Relaxed structures: Fm-3m HfO2(111) on P63mc CuI(10-10)

8 cells of HfO2(111) on 3 of CuI(10-10), with [10-1] along [0001]; the film is strained by +2.5% and −2.3% in the plane and +0.1% along its normal. The learned potential PET-MAD placed the film on the substrate, for up to three pairs of terminations. DFT then relaxed up to 6 Å on each side of the interface, with the rest of the substrate held and the rest of the film rigid, and the same atoms of each slab alone.

The interface (30 Cu, 56 Hf, 30 I and 112 O atoms), relaxed in r2SCAN+rVV10:
228
Lattice="0 6.9639 0 -12.6477 0 0 0 0 50.4" pbc="T T F"
I -8.581 4.54 6.527
I -4.365 4.54 6.527
I -0.149 4.54 6.527
I -11.005 1.147 7.79
I -6.789 1.147 7.79
I -2.573 1.147 7.79
Cu -10.685 3.825 7.802
Cu -6.469 3.825 7.802
Cu -2.253 3.825 7.802
Cu -8.959 6.647 7.85
Cu -4.743 6.647 7.85
Cu -0.527 6.647 7.85
Cu -10.466 0.07 10.064
Cu -6.25 0.07 10.064
Cu -2.034 0.07 10.064
I -10.545 4.436 10.312
I -6.33 4.436 10.312
I -2.114 4.436 10.312
I -8.432 0.901 11.473
I -4.216 0.901 11.473
I 0 0.901 11.473
Cu -8.432 3.484 11.473
Cu -4.216 3.484 11.473
Cu 0 3.484 11.473
Cu -8.432 0.002 13.908
Cu -4.216 0.002 13.908
Cu 0 0.002 13.908
I -8.432 4.383 13.908
I -4.216 4.383 13.908
I 0 4.383 13.908
I -10.54 0.901 15.124
I -6.324 0.901 15.124
I -2.108 0.901 15.124
Cu -10.54 3.484 15.124
Cu -6.324 3.484 15.124
Cu -2.108 3.484 15.124
Cu -10.54 0.002 17.558
Cu -6.324 0.002 17.558
Cu -2.108 0.002 17.558
I -10.54 4.383 17.558
I -6.324 4.383 17.558
I -2.108 4.383 17.558
I -8.452 0.918 18.727
I -4.2 0.941 18.725
I -0.006 0.942 18.664
Cu -12.642 3.512 18.754
Cu -8.445 3.508 18.802
Cu -4.218 3.559 18.914
Cu -12.615 0.013 21.066
Cu -8.576 0.007 21.213
Cu -4.236 0.019 21.153
I -12.487 4.45 21.162
I -8.356 4.416 21.258
I -4.173 4.426 21.485
I -6.357 1.109 22.042
I -2.065 1.046 22.185
I -10.66 1.202 22.199
Cu -1.891 3.682 22.538
Cu -10.335 5.575 22.507
Cu -6.23 3.663 22.874
O -1.067 3.885 24.354
O -10.409 5.382 24.518
O -7.188 3.651 24.579
O -3.848 1.974 24.665
O -0.443 0.129 24.801
O -6.782 0.253 25.008
O -3.612 5.508 24.953
O -9.939 1.946 25.071
Hf -1.57 1.98 25.105
Hf -11.077 0.166 25.448
Hf -7.877 1.935 25.536
Hf -1.557 5.505 25.54
Hf -4.67 0.293 25.557
Hf -10.916 3.708 25.659
Hf -4.472 3.673 25.67
Hf -7.69 5.415 25.663
O -12.383 2.232 26.105
O -9.021 6.907 26.249
O -2.547 0.487 26.267
O -2.543 3.454 26.339
O -8.986 3.928 26.343
O -5.782 5.253 26.257
O -5.77 2.138 26.357
O -12.159 5.285 26.355
O -4.683 0.157 27.614
O -11.099 0.359 27.556
O -7.973 1.949 27.576
O -1.678 5.459 27.622
O -10.942 3.577 27.76
O -4.549 3.784 27.786
O -7.724 5.455 27.82
O -1.478 1.966 28.13
Hf -8.891 0.227 28.402
Hf -2.544 0.238 28.445
Hf -12.124 1.972 28.442
Hf -5.676 1.967 28.474
Hf -8.896 3.674 28.468
Hf -2.523 3.704 28.486
Hf -5.683 5.434 28.48
Hf -12.022 5.459 28.453
O -9.985 5.484 29.095
O -0.425 0.101 29.191
O -6.77 0.305 29.165
O -9.892 1.919 29.236
O -3.714 1.92 29.177
O -6.768 3.628 29.156
O -0.424 3.842 29.18
O -3.622 5.504 29.266
O -8.816 0.225 30.651
O -2.492 0.225 30.651
O -11.978 1.966 30.651
O -5.654 1.966 30.651
O -8.816 3.707 30.651
O -2.492 3.707 30.651
O -11.978 5.448 30.651
O -5.654 5.448 30.651
Hf -6.721 0.225 31.381
Hf -0.397 0.225 31.381
Hf -9.883 1.966 31.381
Hf -3.559 1.966 31.381
Hf -6.721 3.707 31.381
Hf -0.397 3.707 31.381
Hf -9.883 5.448 31.381
Hf -3.559 5.448 31.381
O -10.95 0.225 32.109
O -4.626 0.225 32.109
O -7.788 1.966 32.109
O -1.464 1.966 32.109
O -10.95 3.707 32.109
O -4.626 3.707 32.109
O -7.788 5.448 32.109
O -1.464 5.448 32.109
O -6.708 0.225 33.563
O -0.384 0.225 33.563
O -9.87 1.966 33.563
O -3.546 1.966 33.563
O -6.708 3.707 33.563
O -0.384 3.707 33.563
O -9.87 5.448 33.563
O -3.546 5.448 33.563
Hf -10.936 0.225 34.292
Hf -4.613 0.225 34.292
Hf -7.775 1.966 34.292
Hf -1.451 1.966 34.292
Hf -10.936 3.707 34.292
Hf -4.613 3.707 34.292
Hf -7.775 5.448 34.292
Hf -1.451 5.448 34.292
O -8.842 0.225 35.021
O -2.518 0.225 35.021
O -12.004 1.966 35.021
O -5.68 1.966 35.021
O -8.842 3.707 35.021
O -2.518 3.707 35.021
O -12.004 5.448 35.021
O -5.68 5.448 35.021
O -10.924 0.225 36.475
O -4.6 0.225 36.475
O -7.762 1.966 36.475
O -1.438 1.966 36.475
O -10.924 3.707 36.475
O -4.6 3.707 36.475
O -7.762 5.448 36.475
O -1.438 5.448 36.475
Hf -8.829 0.225 37.204
Hf -2.505 0.225 37.204
Hf -11.99 1.966 37.204
Hf -5.667 1.966 37.204
Hf -8.829 3.707 37.204
Hf -2.505 3.707 37.204
Hf -11.99 5.448 37.204
Hf -5.667 5.448 37.204
O -6.734 0.225 37.933
O -0.41 0.225 37.933
O -9.896 1.966 37.933
O -3.572 1.966 37.933
O -6.734 3.707 37.933
O -0.41 3.707 37.933
O -9.896 5.448 37.933
O -3.572 5.448 37.933
O -8.776 0.224 39.395
O -2.452 0.224 39.395
O -11.938 1.965 39.395
O -5.614 1.965 39.395
O -8.776 3.706 39.395
O -2.452 3.706 39.395
O -11.938 5.447 39.395
O -5.614 5.447 39.395
Hf -6.662 0.222 40.125
Hf -0.338 0.222 40.125
Hf -9.824 1.962 40.125
Hf -3.5 1.962 40.125
Hf -6.662 3.703 40.125
Hf -0.338 3.703 40.125
Hf -9.824 5.444 40.125
Hf -3.5 5.444 40.125
O -10.89 0.224 40.867
O -4.567 0.224 40.867
O -7.729 1.965 40.867
O -1.405 1.965 40.867
O -10.89 3.706 40.867
O -4.567 3.706 40.867
O -7.729 5.447 40.867
O -1.405 5.447 40.867
O -6.595 0.222 42.271
O -0.271 0.222 42.271
O -9.757 1.963 42.271
O -3.433 1.963 42.271
O -6.595 3.704 42.271
O -0.271 3.704 42.271
O -9.757 5.445 42.271
O -3.433 5.445 42.271
Hf -10.92 0.224 43.001
Hf -4.596 0.224 43.001
Hf -7.758 1.965 43.001
Hf -1.434 1.965 43.001
Hf -10.92 3.706 43.001
Hf -4.596 3.706 43.001
Hf -7.758 5.447 43.001
Hf -1.434 5.447 43.001
O -8.656 0.223 43.817
O -2.332 0.223 43.817
O -11.818 1.964 43.817
O -5.494 1.964 43.817
O -8.656 3.705 43.817
O -2.332 3.705 43.817
O -11.818 5.446 43.817
O -5.494 5.446 43.817

The strained slab of Fm-3m HfO2(111) alone (56 Hf and 112 O atoms), relaxed in r2SCAN+rVV10:
168
Lattice="0 6.9639 0 -12.6477 0 0 0 0 33.6" pbc="T T F"
O -4.071 2.003 7.181
O -10.395 5.485 7.181
O -0.59 0.2 7.418
O -6.911 0.325 7.421
O -6.914 3.682 7.418
O -0.587 3.807 7.421
O -9.943 2.004 7.477
O -3.619 5.486 7.477
Hf -7.924 2.004 8.128
Hf -1.6 5.486 8.128
Hf -11.006 0.185 8.192
Hf -4.684 0.34 8.191
Hf -4.682 3.667 8.192
Hf -11.007 3.821 8.191
Hf -1.375 2.003 8.26
Hf -7.699 5.485 8.26
O -9.022 0.04 8.907
O -2.698 0.484 8.908
O -12.102 2.002 8.877
O -2.698 3.522 8.907
O -9.022 3.966 8.908
O -5.779 5.483 8.877
O -5.766 2.005 9.044
O -12.09 5.487 9.044
O -7.992 2.003 10.195
O -1.669 5.485 10.195
O -4.663 0.187 10.366
O -10.985 0.338 10.368
O -1.411 2.004 10.415
O -10.987 3.669 10.366
O -4.661 3.82 10.368
O -7.735 5.486 10.415
Hf -2.569 0.248 11.065
Hf -8.893 0.276 11.065
Hf -12.037 2.004 11.096
Hf -5.675 2.003 11.112
Hf -8.892 3.73 11.065
Hf -2.569 3.759 11.065
Hf -11.999 5.485 11.112
Hf -5.713 5.486 11.096
O -0.475 0.182 11.805
O -6.798 0.343 11.806
O -3.633 2.003 11.773
O -6.798 3.664 11.805
O -0.474 3.825 11.806
O -9.957 5.485 11.773
O -9.9 2.004 11.871
O -3.576 5.486 11.871
O -8.819 0.263 13.281
O -2.495 0.263 13.281
O -11.981 2.004 13.281
O -5.657 2.004 13.281
O -8.819 3.745 13.281
O -2.495 3.745 13.281
O -11.981 5.486 13.281
O -5.657 5.486 13.281
Hf -6.723 0.263 14.011
Hf -0.399 0.263 14.011
Hf -9.885 2.004 14.011
Hf -3.561 2.004 14.011
Hf -6.723 3.745 14.011
Hf -0.399 3.745 14.011
Hf -9.885 5.486 14.011
Hf -3.561 5.486 14.011
O -10.952 0.263 14.739
O -4.628 0.263 14.739
O -7.79 2.004 14.739
O -1.466 2.004 14.739
O -10.952 3.745 14.739
O -4.628 3.745 14.739
O -7.79 5.486 14.739
O -1.466 5.486 14.739
O -6.711 0.263 16.193
O -0.387 0.263 16.193
O -9.873 2.004 16.193
O -3.549 2.004 16.193
O -6.711 3.745 16.193
O -0.387 3.745 16.193
O -9.873 5.486 16.193
O -3.549 5.486 16.193
Hf -10.939 0.263 16.923
Hf -4.615 0.263 16.923
Hf -7.777 2.004 16.923
Hf -1.453 2.004 16.923
Hf -10.939 3.745 16.923
Hf -4.615 3.745 16.923
Hf -7.777 5.486 16.923
Hf -1.453 5.486 16.923
O -8.844 0.263 17.651
O -2.52 0.263 17.651
O -12.006 2.004 17.651
O -5.682 2.004 17.651
O -8.844 3.745 17.651
O -2.52 3.745 17.651
O -12.006 5.486 17.651
O -5.682 5.486 17.651
O -10.927 0.263 19.105
O -4.603 0.263 19.105
O -7.765 2.004 19.105
O -1.441 2.004 19.105
O -10.927 3.745 19.105
O -4.603 3.745 19.105
O -7.765 5.486 19.105
O -1.441 5.486 19.105
Hf -8.831 0.263 19.834
Hf -2.507 0.263 19.834
Hf -11.993 2.004 19.834
Hf -5.669 2.004 19.834
Hf -8.831 3.745 19.834
Hf -2.507 3.745 19.834
Hf -11.993 5.486 19.834
Hf -5.669 5.486 19.834
O -6.736 0.263 20.563
O -0.412 0.263 20.563
O -9.898 2.004 20.563
O -3.574 2.004 20.563
O -6.736 3.745 20.563
O -0.412 3.745 20.563
O -9.898 5.486 20.563
O -3.574 5.486 20.563
O -8.779 0.262 22.026
O -2.455 0.262 22.026
O -11.941 2.003 22.026
O -5.617 2.003 22.026
O -8.779 3.744 22.026
O -2.455 3.744 22.026
O -11.941 5.485 22.026
O -5.617 5.485 22.026
Hf -6.665 0.259 22.756
Hf -0.341 0.259 22.756
Hf -9.827 2 22.756
Hf -3.503 2 22.756
Hf -6.665 3.741 22.756
Hf -0.341 3.741 22.756
Hf -9.827 5.482 22.756
Hf -3.503 5.482 22.756
O -10.893 0.262 23.497
O -4.569 0.262 23.497
O -7.731 2.002 23.497
O -1.407 2.002 23.497
O -10.893 3.743 23.497
O -4.569 3.743 23.497
O -7.731 5.484 23.497
O -1.407 5.484 23.497
O -6.598 0.26 24.901
O -0.274 0.26 24.901
O -9.76 2.001 24.901
O -3.436 2.001 24.901
O -6.598 3.742 24.901
O -0.274 3.742 24.901
O -9.76 5.482 24.901
O -3.436 5.482 24.901
Hf -10.923 0.261 25.631
Hf -4.599 0.261 25.631
Hf -7.761 2.002 25.631
Hf -1.437 2.002 25.631
Hf -10.923 3.743 25.631
Hf -4.599 3.743 25.631
Hf -7.761 5.484 25.631
Hf -1.437 5.484 25.631
O -8.659 0.261 26.447
O -2.335 0.261 26.447
O -11.82 2.002 26.447
O -5.497 2.002 26.447
O -8.659 3.743 26.447
O -2.335 3.743 26.447
O -11.82 5.484 26.447
O -5.497 5.484 26.447
